Relaxed point defects in NiPdSi2 (Pmc21)

Each is one defect in a periodic cell, named by the atoms that it adds and removes. Nearby atoms may have rearranged, and its site needn't be the most stable one. Unless it was free, the lattice is the bulk crystal's, which may come from another functional.

As in place of one Ni atom (AsNi15Pd16Si32), relaxed in r2SCAN:
64
Lattice="-6.7318 5.8877 5.3755 -6.7318 5.8877 -5.3755 -6.7318 -5.8877 -5.3755" pbc="T T T"
As -13.459 0.044 -10.665
Si -13.46 1.904 -8.923
Ni -10.123 -0.323 -8.048
Si -11.786 0.913 -7.049
Si -10.153 -1.752 -6.275
Si -16.787 4.111 -6.289
Si -13.46 4.115 -6.28
Si -10.132 4.111 -6.289
Ni -10.131 0.346 -5.374
Pd -8.495 -3.237 -5.322
Ni -13.46 0.339 -5.345
Pd -8.468 2.51 -5.334
Pd -15.118 2.571 -5.321
Pd -11.801 2.571 -5.322
Si -8.416 -0.856 -4.397
Si -18.284 4.863 -4.369
Si -8.634 4.863 -4.37
Si -15.129 5.012 -4.369
Si -11.79 5.011 -4.369
Si -11.786 -0.87 -4.35
Si -13.46 1.793 -3.557
Si -10.095 1.807 -3.596
Si -6.728 1.769 -3.61
Si -16.856 7.652 -3.616
Si -13.46 7.703 -3.582
Si -10.063 7.652 -3.616
Ni -10.046 -0.319 -2.717
Ni -6.728 -0.333 -2.696
Ni -3.41 -0.319 -2.717
Ni -13.459 5.574 -2.686
Ni -10.065 5.564 -2.673
Pd -8.436 -2.53 -2.642
Pd -5.02 -2.53 -2.642
Pd -8.365 3.315 -2.631
Pd -5.092 3.315 -2.631
Pd -15.125 3.36 -2.627
Pd -11.794 3.36 -2.628
Ni -6.729 5.611 -2.641
Si -11.649 0.984 -1.757
Si -8.38 0.891 -1.679
Si -5.076 0.891 -1.679
Si -15.16 6.757 -1.701
Si -11.759 6.757 -1.701
Si -8.403 6.802 -1.673
Si -13.46 9.65 -1.074
Si -13.46 4.106 -0.886
Si -10.034 4.136 -0.899
Si -6.728 4.114 -0.868
Ni -10.056 0.346 -0.04
Ni -6.728 0.343 0.013
Ni -3.399 0.345 -0.04
Pd -8.401 2.567 0.047
Pd -5.055 2.567 0.047
Ni -13.46 6.231 -0.024
Ni -10.057 6.233 0.002
Pd -11.719 8.398 0.041
Pd -11.692 2.65 0.053
Si -11.772 5.032 0.979
Si -8.401 5.017 1.026
Si -10.092 7.694 1.78
Pd -8.494 3.329 2.724
Pd -4.962 3.329 2.724
Ni -6.728 5.593 2.756
Si -8.538 6.872 3.619

As in place of one Pd atom (AsNi16Pd15Si32), relaxed in r2SCAN:
64
Lattice="-6.7318 5.8877 5.3755 -6.7318 5.8877 -5.3755 -6.7318 -5.8877 -5.3755" pbc="T T T"
Si -13.56 1.737 -8.99
Si -11.781 0.888 -7.132
Si -10.123 -1.781 -6.306
Si -16.779 4.03 -6.262
Si -13.426 4.087 -6.323
Si -10.135 4.087 -6.323
Ni -6.855 -5.653 -5.366
Ni -13.419 0.318 -5.379
Ni -10.142 0.318 -5.379
Ni -6.802 0.385 -5.372
Pd -11.781 2.539 -5.378
Pd -8.503 -3.336 -5.325
Pd -15.059 2.529 -5.329
Pd -8.502 2.529 -5.329
Si -8.466 -0.878 -4.365
Si -15.049 4.929 -4.389
Si -8.512 4.929 -4.389
Si -18.512 5.026 -4.43
Si -11.781 4.96 -4.385
Si -11.781 -0.901 -4.348
Si -13.411 1.755 -3.57
Si -10.15 1.755 -3.57
Si -6.77 1.829 -3.59
Si -16.733 7.625 -3.615
Si -13.439 7.674 -3.589
Si -10.122 7.674 -3.589
Pd -5.049 -2.592 -2.752
Pd -8.419 -2.554 -2.651
Ni -6.751 -0.313 -2.705
Pd -11.781 3.298 -2.671
Pd -5.049 3.339 -2.666
Ni -16.825 5.532 -2.734
Ni -6.736 5.532 -2.734
Ni -13.442 5.568 -2.673
Ni -10.12 5.568 -2.673
Ni -10.103 -0.339 -2.635
Pd -15.079 3.313 -2.632
Pd -8.482 3.313 -2.632
Si -8.414 0.893 -1.67
Si -5.049 0.909 -1.725
Si -15.171 6.772 -1.7
Si -11.781 6.784 -1.66
Si -8.39 6.772 -1.7
Si -11.781 0.795 -1.48
Si -6.706 4.107 -0.931
Si -13.606 4.181 -0.863
Si -9.955 4.181 -0.863
Si -13.514 9.917 -0.886
Ni -9.975 0.235 0.01
Ni -6.682 0.313 -0.013
Ni -3.415 0.313 -0.013
Pd -5.049 2.556 0.036
As -11.781 2.888 -0.038
Ni -10.027 6.273 0.004
Pd -11.781 8.451 0.048
Pd -8.326 2.552 0.051
Si -8.363 5.01 1.01
Si -11.781 5.282 1.082
Si -10.059 7.717 1.786
Pd -8.411 3.334 2.725
Pd -5.049 3.328 2.747
Ni -6.726 5.548 2.741
Ni -10.078 5.575 2.67
Si -8.416 6.78 3.705

As in place of one Si atom (AsNi16Pd16Si31), relaxed in r2SCAN:
64
Lattice="-6.7318 5.8877 5.3755 -6.7318 5.8877 -5.3755 -6.7318 -5.8877 -5.3755" pbc="T T T"
Si -13.486 1.806 -8.997
As -11.776 0.881 -7.046
Si -10.088 -1.796 -6.288
Si -16.822 4.089 -6.284
Si -13.465 4.116 -6.279
Si -10.088 4.115 -6.278
Pd -8.418 -3.332 -5.335
Ni -13.492 0.311 -5.349
Ni -10.064 0.312 -5.348
Pd -15.139 2.556 -5.333
Pd -11.778 2.619 -5.306
Pd -8.415 2.556 -5.333
Si -11.777 -0.896 -4.363
Si -8.396 -0.895 -4.373
Si -18.509 4.967 -4.4
Si -15.139 5 -4.373
Si -11.777 5.014 -4.367
Si -8.414 5 -4.371
Si -13.462 1.794 -3.582
Si -10.092 1.795 -3.582
Si -6.731 1.796 -3.594
Si -16.799 7.694 -3.622
Si -13.459 7.685 -3.588
Si -10.094 7.685 -3.588
Pd -5.045 -2.53 -2.655
Ni -10.095 -0.324 -2.68
Ni -6.729 -0.318 -2.687
Ni -16.789 5.548 -2.722
Ni -6.762 5.549 -2.72
Ni -13.449 5.564 -2.688
Ni -10.105 5.563 -2.689
Pd -8.402 -2.55 -2.642
Pd -15.133 3.331 -2.646
Pd -11.777 3.335 -2.633
Pd -8.42 3.331 -2.646
Pd -5.044 3.333 -2.648
Si -11.778 0.894 -1.687
Si -8.41 0.893 -1.688
Si -5.044 0.896 -1.686
Si -15.128 6.778 -1.689
Si -11.777 6.782 -1.689
Si -8.426 6.778 -1.69
Si -13.457 4.098 -0.904
Si -10.097 4.098 -0.904
Si -6.733 4.091 -0.913
Si -13.463 9.976 -0.908
Ni -13.454 0.32 0
Ni -10.1 0.32 -0.001
Ni -6.732 0.336 0.004
Ni -3.357 0.336 0.005
Pd -8.404 2.555 0.041
Pd -5.044 2.561 0.044
Ni -13.455 6.216 0.002
Ni -10.097 6.216 0.002
Pd -11.776 8.439 0.043
Pd -11.778 2.55 0.051
Si -11.776 5.002 0.999
Si -8.426 4.99 1.002
Si -10.09 7.684 1.782
Pd -8.419 3.337 2.734
Pd -5.045 3.334 2.734
Ni -10.091 5.569 2.69
Ni -6.727 5.563 2.696
Si -8.411 6.782 3.687

Al in place of one Ni atom (AlNi15Pd16Si32), relaxed in r2SCAN:
64
Lattice="-6.7318 5.8877 5.3755 -6.7318 5.8877 -5.3755 -6.7318 -5.8877 -5.3755" pbc="T T T"
Si -13.459 1.888 -8.808
Ni -10.083 -0.335 -8.046
Si -11.765 0.873 -7.046
Si -10.098 -1.797 -6.268
Si -16.823 4.102 -6.276
Si -13.459 4.099 -6.273
Si -10.096 4.104 -6.276
Ni -13.459 0.32 -5.361
Ni -10.101 0.32 -5.38
Pd -8.365 -3.336 -5.334
Pd -8.422 2.523 -5.326
Pd -15.136 2.559 -5.332
Pd -11.782 2.559 -5.333
Si -11.78 -0.881 -4.356
Si -8.401 -0.89 -4.391
Si -15.16 5.013 -4.387
Si -11.759 5.014 -4.386
Si -18.426 4.908 -4.349
Si -8.493 4.908 -4.349
Si -13.459 1.804 -3.6
Si -10.071 1.8 -3.616
Si -6.729 1.761 -3.584
Si -16.835 7.662 -3.604
Si -13.46 7.697 -3.586
Si -10.084 7.663 -3.603
Ni -10.046 -0.334 -2.714
Ni -6.728 -0.344 -2.675
Ni -3.409 -0.333 -2.715
Ni -13.459 5.566 -2.714
Ni -10.104 5.553 -2.67
Ni -6.729 5.592 -2.711
Pd -8.45 -2.54 -2.638
Pd -5.004 -2.54 -2.638
Pd -8.39 3.309 -2.622
Pd -5.068 3.309 -2.623
Pd -15.14 3.354 -2.645
Pd -11.779 3.354 -2.645
Si -11.647 0.976 -1.817
Si -8.395 0.876 -1.657
Si -5.061 0.876 -1.658
Si -15.133 6.774 -1.698
Si -11.786 6.774 -1.697
Si -8.422 6.762 -1.671
Si -13.459 4.124 -0.923
Si -10.09 4.091 -0.892
Si -6.728 4.109 -0.894
Si -13.46 9.88 -0.923
Al -13.46 0.418 -0.054
Ni -10.119 0.338 -0.018
Ni -6.728 0.33 0.013
Ni -3.336 0.339 -0.018
Pd -11.822 2.552 0.042
Ni -13.46 6.219 -0.01
Ni -10.086 6.21 -0.004
Pd -8.407 2.561 0.054
Pd -5.048 2.561 0.053
Pd -11.766 8.411 0.05
Si -11.786 4.998 0.984
Si -8.407 5.007 1.02
Si -10.117 7.689 1.759
Pd -8.442 3.337 2.737
Pd -5.015 3.336 2.736
Ni -6.728 5.623 2.784
Si -8.541 6.865 3.558

Al in place of one Pd atom (AlNi16Pd15Si32), relaxed in r2SCAN:
64
Lattice="-6.7318 5.8877 5.3755 -6.7318 5.8877 -5.3755 -6.7318 -5.8877 -5.3755" pbc="T T T"
Si -13.557 1.754 -8.916
Si -11.781 0.874 -7.065
Si -10.09 -1.792 -6.279
Si -16.815 4.109 -6.27
Si -13.447 4.094 -6.303
Si -10.114 4.094 -6.303
Ni -13.446 0.327 -5.373
Ni -10.115 0.327 -5.373
Pd -11.781 2.568 -5.351
Pd -8.419 -3.338 -5.332
Pd -15.126 2.564 -5.334
Pd -8.435 2.564 -5.334
Si -11.781 -0.892 -4.372
Si -8.42 -0.874 -4.38
Si -18.512 5.005 -4.363
Si -15.135 4.988 -4.392
Si -11.781 4.967 -4.371
Si -8.426 4.988 -4.392
Si -13.465 1.793 -3.593
Si -10.096 1.793 -3.593
Si -6.731 1.803 -3.592
Si -13.454 7.687 -3.6
Si -10.107 7.687 -3.6
Si -16.736 7.641 -3.541
Pd -5.049 -2.627 -2.741
Ni -10.071 -0.33 -2.693
Ni -6.708 -0.333 -2.709
Ni -16.818 5.546 -2.687
Ni -6.743 5.546 -2.687
Ni -13.439 5.566 -2.686
Ni -10.122 5.566 -2.686
Pd -8.43 -2.541 -2.649
Pd -15.139 3.334 -2.646
Pd -11.781 3.278 -2.593
Pd -8.422 3.334 -2.646
Pd -5.049 3.332 -2.639
Si -11.781 0.829 -1.749
Si -8.396 0.887 -1.686
Si -5.049 0.894 -1.692
Si -15.136 6.763 -1.667
Si -11.781 6.813 -1.689
Si -8.425 6.763 -1.667
Si -13.5 4.146 -0.886
Si -10.061 4.146 -0.886
Si -6.739 4.096 -0.904
Si -13.478 9.997 -0.895
Ni -6.721 0.321 0.003
Ni -3.377 0.321 0.003
Ni -13.444 0.353 0.009
Ni -10.117 0.353 0.009
Pd -8.411 2.55 0.044
Pd -5.049 2.558 0.043
Ni -13.468 6.256 -0.005
Ni -10.094 6.256 -0.005
Pd -11.781 8.473 0.045
Al -11.781 2.503 0.075
Si -11.781 4.995 0.944
Si -8.409 5.013 0.995
Si -10.098 7.69 1.784
Pd -8.399 3.347 2.726
Pd -5.049 3.344 2.731
Ni -10.121 5.555 2.666
Ni -6.758 5.558 2.683
Si -8.433 6.775 3.689

Al in place of one Si atom (AlNi16Pd16Si31), relaxed in r2SCAN:
64
Lattice="-6.7318 5.8877 5.3755 -6.7318 5.8877 -5.3755 -6.7318 -5.8877 -5.3755" pbc="T T T"
Si -13.474 1.78 -8.973
Al -11.781 0.809 -7.059
Si -10.087 -1.764 -6.301
Si -16.832 4.088 -6.282
Si -13.442 4.085 -6.294
Si -10.119 4.085 -6.294
Ni -6.748 -5.569 -5.389
Ni -6.735 0.329 -5.374
Pd -8.424 -3.333 -5.33
Ni -13.516 0.317 -5.324
Ni -10.045 0.317 -5.324
Pd -15.138 2.56 -5.331
Pd -11.781 2.563 -5.309
Pd -8.423 2.56 -5.331
Si -11.781 -0.862 -4.392
Si -8.395 -0.904 -4.36
Si -18.512 5.032 -4.353
Si -15.111 4.974 -4.412
Si -11.781 4.997 -4.356
Si -8.45 4.974 -4.412
Si -13.447 1.793 -3.584
Si -10.114 1.793 -3.584
Si -6.732 1.804 -3.595
Si -16.819 7.668 -3.598
Si -13.456 7.688 -3.599
Si -10.105 7.688 -3.599
Ni -16.723 5.526 -2.755
Ni -6.839 5.526 -2.755
Pd -5.049 -2.564 -2.655
Ni -10.099 -0.323 -2.675
Ni -6.722 -0.318 -2.688
Ni -3.376 -0.318 -2.688
Ni -13.477 5.572 -2.679
Ni -10.085 5.572 -2.679
Pd -8.418 -2.554 -2.642
Pd -15.122 3.318 -2.645
Pd -11.781 3.343 -2.626
Pd -8.439 3.318 -2.645
Pd -5.049 3.358 -2.647
Si -11.781 0.885 -1.67
Si -8.408 0.893 -1.687
Si -5.049 0.914 -1.696
Si -15.163 6.791 -1.682
Si -11.781 6.782 -1.685
Si -8.398 6.791 -1.682
Si -13.467 4.095 -0.898
Si -10.095 4.095 -0.898
Si -6.742 4.124 -0.925
Si -13.46 9.976 -0.906
Ni -10.081 0.318 -0.014
Ni -6.707 0.327 -0.005
Ni -3.39 0.327 -0.005
Pd -11.781 2.556 0.045
Pd -8.405 2.555 0.046
Pd -5.049 2.578 0.032
Ni -10.094 6.217 0.002
Pd -11.781 8.447 0.043
Si -11.781 4.998 0.997
Si -8.434 4.983 1.016
Si -10.097 7.692 1.78
Pd -8.411 3.333 2.734
Pd -5.049 3.341 2.719
Ni -6.73 5.565 2.701
Si -8.422 6.781 3.688

Sb in place of one Ni atom (Ni15Pd16SbSi32), relaxed in r2SCAN:
64
Lattice="-6.7318 5.8877 5.3755 -6.7318 5.8877 -5.3755 -6.7318 -5.8877 -5.3755" pbc="T T T"
Si -13.46 1.922 -8.65
Ni -10.071 -0.338 -8.011
Si -11.739 0.856 -6.994
Si -10.108 -1.787 -6.252
Si -16.795 4.123 -6.284
Si -13.46 4.114 -6.278
Si -10.124 4.123 -6.284
Ni -10.076 0.333 -5.372
Sb -6.728 -5.646 -5.286
Pd -8.428 -3.304 -5.34
Ni -13.46 0.327 -5.334
Pd -8.417 2.549 -5.333
Pd -15.131 2.573 -5.327
Pd -11.789 2.573 -5.327
Si -11.764 -0.871 -4.368
Si -8.382 -0.883 -4.395
Si -15.131 5.019 -4.384
Si -11.788 5.019 -4.384
Si -18.201 4.857 -4.318
Si -8.718 4.857 -4.318
Si -13.46 1.806 -3.586
Si -10.06 1.817 -3.624
Si -6.728 1.766 -3.589
Si -16.854 7.619 -3.624
Si -10.065 7.619 -3.624
Si -13.46 7.718 -3.588
Ni -10.028 -0.321 -2.738
Ni -6.728 -0.346 -2.69
Ni -3.428 -0.321 -2.737
Ni -13.459 5.583 -2.704
Pd -8.48 -2.539 -2.643
Pd -4.976 -2.539 -2.643
Pd -8.367 3.31 -2.613
Pd -5.088 3.31 -2.613
Pd -15.124 3.366 -2.638
Pd -11.795 3.366 -2.638
Ni -10.116 5.549 -2.635
Ni -6.728 5.602 -2.571
Si -11.617 1.007 -1.86
Si -8.372 0.893 -1.686
Si -5.084 0.893 -1.685
Si -15.132 6.784 -1.7
Si -11.787 6.784 -1.7
Si -8.449 6.744 -1.619
Si -13.46 9.649 -1.183
Si -13.46 4.13 -0.907
Si -10.079 4.101 -0.877
Si -6.728 4.101 -0.846
Ni -10.043 0.364 -0.078
Ni -3.413 0.363 -0.077
Ni -6.728 0.348 0.008
Pd -11.759 2.584 0.036
Pd -8.406 2.566 0.05
Pd -5.05 2.566 0.05
Ni -13.46 6.241 -0.023
Ni -10.112 6.22 0.004
Pd -11.77 8.436 0.042
Si -11.806 5.004 0.981
Si -8.423 5.016 1.007
Si -10.127 7.705 1.751
Pd -8.537 3.333 2.711
Pd -4.919 3.334 2.711
Ni -6.728 5.594 2.71
Si -8.57 6.895 3.515

Sb in place of one Pd atom (Ni16Pd15SbSi32), relaxed in r2SCAN:
64
Lattice="-6.7318 5.8877 5.3755 -6.7318 5.8877 -5.3755 -6.7318 -5.8877 -5.3755" pbc="T T T"
Si -13.606 1.728 -8.903
Si -11.777 0.889 -7.097
Si -10.118 -1.777 -6.292
Si -16.793 4.069 -6.265
Si -13.441 4.088 -6.299
Si -10.112 4.088 -6.299
Ni -6.79 -5.6 -5.357
Ni -13.424 0.326 -5.378
Ni -10.129 0.326 -5.378
Ni -6.752 0.385 -5.368
Pd -11.777 2.55 -5.367
Pd -8.504 -3.331 -5.316
Pd -15.098 2.545 -5.33
Pd -8.455 2.545 -5.33
Si -11.777 -0.896 -4.365
Si -8.433 -0.875 -4.385
Si -18.508 4.986 -4.407
Si -15.091 4.958 -4.396
Si -11.777 4.968 -4.397
Si -8.463 4.958 -4.397
Si -13.44 1.777 -3.589
Si -10.113 1.777 -3.59
Si -6.746 1.817 -3.582
Si -13.433 7.684 -3.588
Si -10.12 7.683 -3.588
Si -16.68 7.616 -3.528
Pd -5.045 -2.575 -2.701
Ni -10.032 -0.345 -2.683
Ni -6.758 -0.314 -2.68
Pd -11.776 3.302 -2.684
Pd -5.045 3.329 -2.65
Ni -16.828 5.534 -2.711
Ni -6.725 5.534 -2.711
Ni -13.437 5.573 -2.707
Ni -10.117 5.573 -2.707
Pd -8.424 -2.541 -2.646
Pd -15.11 3.327 -2.64
Pd -8.443 3.328 -2.641
Si -11.776 0.689 -1.739
Si -8.402 0.91 -1.662
Si -5.045 0.896 -1.705
Si -15.138 6.754 -1.664
Si -11.777 6.796 -1.687
Si -8.415 6.753 -1.664
Si -6.703 4.111 -0.916
Si -13.637 4.214 -0.903
Si -9.917 4.214 -0.903
Si -13.492 9.957 -0.89
Ni -10.031 0.287 0.018
Ni -6.696 0.317 -0.007
Ni -3.394 0.317 -0.007
Sb -11.777 2.645 0.003
Pd -5.045 2.556 0.043
Ni -10.069 6.273 0.008
Pd -11.777 8.459 0.043
Pd -8.318 2.557 0.059
Si -8.388 5.012 0.991
Si -11.777 5.28 1.146
Si -10.075 7.705 1.794
Pd -8.397 3.347 2.73
Pd -5.045 3.347 2.738
Ni -6.789 5.543 2.692
Ni -10.063 5.574 2.696
Si -8.419 6.798 3.714

Sb in place of one Si atom (Ni16Pd16SbSi31), relaxed in r2SCAN:
64
Lattice="-6.7318 5.8877 5.3755 -6.7318 5.8877 -5.3755 -6.7318 -5.8877 -5.3755" pbc="T T T"
Si -13.512 1.802 -9.031
Sb -11.776 0.832 -7.026
Si -10.067 -1.78 -6.298
Si -16.819 4.077 -6.289
Si -13.458 4.129 -6.285
Si -10.096 4.127 -6.285
Pd -8.43 -3.336 -5.337
Ni -13.547 0.3 -5.277
Ni -10.009 0.3 -5.276
Pd -15.132 2.558 -5.329
Pd -8.421 2.557 -5.329
Pd -11.778 2.681 -5.256
Si -8.365 -0.915 -4.353
Si -18.508 4.965 -4.423
Si -15.105 4.978 -4.416
Si -8.448 4.978 -4.414
Si -11.777 -0.887 -4.347
Si -11.777 5.042 -4.341
Si -16.773 7.69 -3.655
Si -13.456 1.797 -3.552
Si -10.097 1.797 -3.553
Si -6.731 1.805 -3.593
Si -13.454 7.69 -3.591
Si -10.099 7.69 -3.59
Ni -16.7 5.511 -2.793
Ni -6.853 5.511 -2.79
Pd -5.045 -2.514 -2.659
Ni -10.091 -0.328 -2.669
Ni -6.716 -0.312 -2.691
Ni -3.373 -0.312 -2.69
Pd -5.044 3.349 -2.654
Ni -13.454 5.57 -2.682
Ni -10.101 5.569 -2.683
Pd -8.397 -2.557 -2.636
Pd -15.118 3.325 -2.647
Pd -11.776 3.343 -2.61
Pd -8.436 3.325 -2.646
Si -11.777 0.882 -1.675
Si -8.399 0.893 -1.691
Si -5.045 0.919 -1.691
Si -15.128 6.779 -1.68
Si -11.777 6.781 -1.687
Si -8.428 6.779 -1.681
Si -13.458 4.097 -0.897
Si -10.095 4.097 -0.897
Si -6.754 4.107 -0.922
Si -13.466 9.964 -0.913
Ni -13.466 0.31 -0.022
Ni -10.087 0.309 -0.024
Ni -6.715 0.352 -0.002
Ni -3.374 0.351 -0.002
Pd -8.392 2.552 0.039
Pd -5.044 2.59 0.035
Ni -13.455 6.221 0.003
Ni -10.097 6.221 0.003
Pd -11.776 8.436 0.044
Pd -11.777 2.545 0.053
Si -11.776 5.007 0.989
Si -8.457 4.972 1.022
Si -10.09 7.693 1.782
Pd -8.424 3.33 2.74
Pd -5.044 3.33 2.732
Ni -6.731 5.558 2.705
Si -8.421 6.78 3.683

Ga in place of one Ni atom (GaNi15Pd16Si32), relaxed in r2SCAN:
64
Lattice="-6.7318 5.8877 5.3755 -6.7318 5.8877 -5.3755 -6.7318 -5.8877 -5.3755" pbc="T T T"
Si -13.464 1.875 -8.805
Ni -10.076 -0.336 -8.041
Si -11.765 0.866 -7.043
Si -10.096 -1.8 -6.265
Si -16.819 4.106 -6.279
Si -13.464 4.097 -6.279
Si -10.108 4.106 -6.279
Ni -13.464 0.32 -5.365
Ni -10.093 0.321 -5.38
Pd -8.38 -3.34 -5.338
Pd -8.42 2.543 -5.327
Pd -15.141 2.556 -5.335
Pd -11.786 2.556 -5.335
Si -11.779 -0.883 -4.368
Si -8.399 -0.889 -4.388
Si -15.15 5.006 -4.385
Si -11.777 5.006 -4.385
Si -18.387 4.919 -4.333
Si -8.54 4.919 -4.333
Si -13.464 1.797 -3.6
Si -10.075 1.8 -3.618
Si -6.732 1.767 -3.583
Si -16.837 7.655 -3.607
Si -13.464 7.698 -3.588
Si -10.09 7.655 -3.607
Ni -10.053 -0.334 -2.716
Ni -6.732 -0.343 -2.68
Ni -3.411 -0.334 -2.716
Ni -13.464 5.568 -2.71
Ni -10.119 5.551 -2.665
Ni -6.732 5.579 -2.682
Pd -8.456 -2.549 -2.646
Pd -5.008 -2.549 -2.646
Pd -15.139 3.348 -2.644
Pd -11.788 3.348 -2.644
Pd -8.398 3.31 -2.623
Pd -5.065 3.31 -2.623
Si -11.663 0.968 -1.815
Si -8.396 0.881 -1.67
Si -5.067 0.881 -1.67
Si -15.134 6.782 -1.696
Si -11.793 6.782 -1.696
Si -8.43 6.753 -1.668
Si -13.464 9.859 -0.974
Si -13.464 4.124 -0.917
Si -10.1 4.087 -0.89
Si -6.732 4.103 -0.89
Ni -10.093 0.34 -0.028
Ni -6.732 0.33 0.008
Ni -3.37 0.34 -0.028
Ga -13.464 0.361 -0.005
Pd -11.815 2.548 0.037
Ni -13.464 6.226 -0.011
Ni -10.102 6.209 -0.004
Pd -11.775 8.431 0.048
Pd -8.408 2.56 0.051
Pd -5.055 2.56 0.051
Si -11.796 4.998 0.987
Si -8.416 5.005 1.008
Si -10.12 7.688 1.758
Pd -8.458 3.34 2.731
Pd -5.006 3.34 2.731
Ni -6.732 5.602 2.743
Si -8.532 6.856 3.561

Ga in place of one Pd atom (GaNi16Pd15Si32), relaxed in r2SCAN:
64
Lattice="-6.7318 5.8877 5.3755 -6.7318 5.8877 -5.3755 -6.7318 -5.8877 -5.3755" pbc="T T T"
Si -13.551 1.765 -8.923
Si -11.777 0.888 -7.075
Si -10.099 -1.781 -6.283
Si -16.814 4.102 -6.269
Si -13.446 4.092 -6.298
Si -10.107 4.092 -6.299
Ni -6.723 -5.541 -5.364
Ni -13.438 0.333 -5.371
Ni -10.115 0.333 -5.371
Pd -8.441 -3.333 -5.328
Pd -15.124 2.56 -5.333
Pd -11.776 2.566 -5.348
Pd -8.43 2.561 -5.334
Si -11.777 -0.888 -4.367
Si -8.425 -0.873 -4.376
Si -18.508 4.994 -4.371
Si -15.129 4.987 -4.391
Si -11.776 4.97 -4.377
Si -8.425 4.987 -4.391
Si -13.457 1.799 -3.589
Si -10.096 1.798 -3.589
Si -6.729 1.799 -3.59
Si -13.446 7.684 -3.595
Si -10.107 7.684 -3.595
Si -16.733 7.652 -3.548
Pd -5.044 -2.606 -2.726
Ni -10.069 -0.324 -2.681
Ni -6.717 -0.332 -2.699
Ni -16.82 5.554 -2.697
Ni -13.439 5.564 -2.691
Ni -10.114 5.564 -2.689
Ni -6.733 5.554 -2.697
Pd -8.428 -2.541 -2.648
Pd -15.138 3.335 -2.644
Pd -11.776 3.302 -2.606
Pd -8.415 3.335 -2.645
Pd -5.045 3.332 -2.64
Si -11.777 0.834 -1.738
Si -8.393 0.894 -1.681
Si -5.045 0.893 -1.693
Si -15.132 6.76 -1.666
Si -11.777 6.806 -1.692
Si -8.421 6.76 -1.666
Si -13.521 4.145 -0.895
Si -10.034 4.142 -0.894
Si -6.723 4.107 -0.908
Si -13.472 9.991 -0.893
Ni -10.098 0.345 0.011
Ni -6.714 0.32 0.001
Ni -3.375 0.321 0.001
Pd -8.381 2.554 0.047
Pd -5.045 2.559 0.044
Ni -13.464 6.241 -0.002
Ni -10.089 6.241 -0.002
Pd -11.777 8.461 0.046
Ga -11.778 2.528 0.057
Si -11.777 5.045 0.996
Si -8.397 5.014 0.999
Si -10.093 7.687 1.785
Pd -8.394 3.347 2.728
Pd -5.045 3.345 2.735
Ni -10.105 5.556 2.675
Ni -6.753 5.564 2.694
Si -8.428 6.782 3.695

Ga in place of one Si atom (GaNi16Pd16Si31), relaxed in r2SCAN:
64
Lattice="-6.7318 5.8877 5.3755 -6.7318 5.8877 -5.3755 -6.7318 -5.8877 -5.3755" pbc="T T T"
Si -13.465 1.787 -8.974
Ga -11.776 0.836 -7.044
Si -10.085 -1.77 -6.301
Si -16.824 4.086 -6.281
Si -13.441 4.096 -6.294
Si -10.111 4.095 -6.294
Ni -6.734 0.332 -5.374
Pd -8.418 -3.33 -5.33
Ni -13.503 0.313 -5.324
Ni -10.051 0.313 -5.321
Pd -15.126 2.559 -5.332
Pd -11.777 2.597 -5.297
Pd -8.427 2.559 -5.332
Si -11.777 -0.875 -4.378
Si -8.395 -0.899 -4.36
Si -18.508 5.01 -4.369
Si -15.115 4.98 -4.403
Si -11.777 5.004 -4.355
Si -8.439 4.98 -4.401
Si -13.443 1.794 -3.582
Si -10.11 1.795 -3.581
Si -6.732 1.806 -3.596
Si -16.82 7.674 -3.599
Si -13.457 7.69 -3.596
Si -10.097 7.689 -3.595
Ni -16.738 5.525 -2.756
Ni -6.813 5.525 -2.755
Pd -5.045 -2.537 -2.66
Ni -10.096 -0.323 -2.671
Ni -6.724 -0.311 -2.688
Ni -3.365 -0.311 -2.687
Ni -13.472 5.574 -2.679
Ni -10.084 5.573 -2.68
Pd -8.408 -2.552 -2.642
Pd -15.12 3.322 -2.645
Pd -11.777 3.345 -2.621
Pd -8.433 3.322 -2.644
Pd -5.044 3.346 -2.649
Si -11.778 0.888 -1.671
Si -8.407 0.896 -1.685
Si -5.044 0.911 -1.693
Si -15.163 6.787 -1.684
Si -11.777 6.781 -1.685
Si -8.392 6.786 -1.685
Si -13.463 4.099 -0.897
Si -10.091 4.099 -0.897
Si -6.736 4.116 -0.925
Si -13.462 9.973 -0.905
Ni -13.47 0.319 -0.008
Ni -10.084 0.319 -0.01
Ni -6.711 0.332 -0.001
Ni -3.378 0.331 0
Pd -11.777 2.557 0.048
Pd -8.404 2.557 0.046
Pd -5.044 2.575 0.035
Ni -10.088 6.219 0.001
Pd -11.776 8.445 0.042
Si -11.777 5.008 0.996
Si -8.426 4.987 1.013
Si -10.088 7.693 1.779
Pd -8.414 3.336 2.733
Pd -5.045 3.337 2.725
Ni -6.727 5.564 2.704
Si -8.414 6.785 3.69
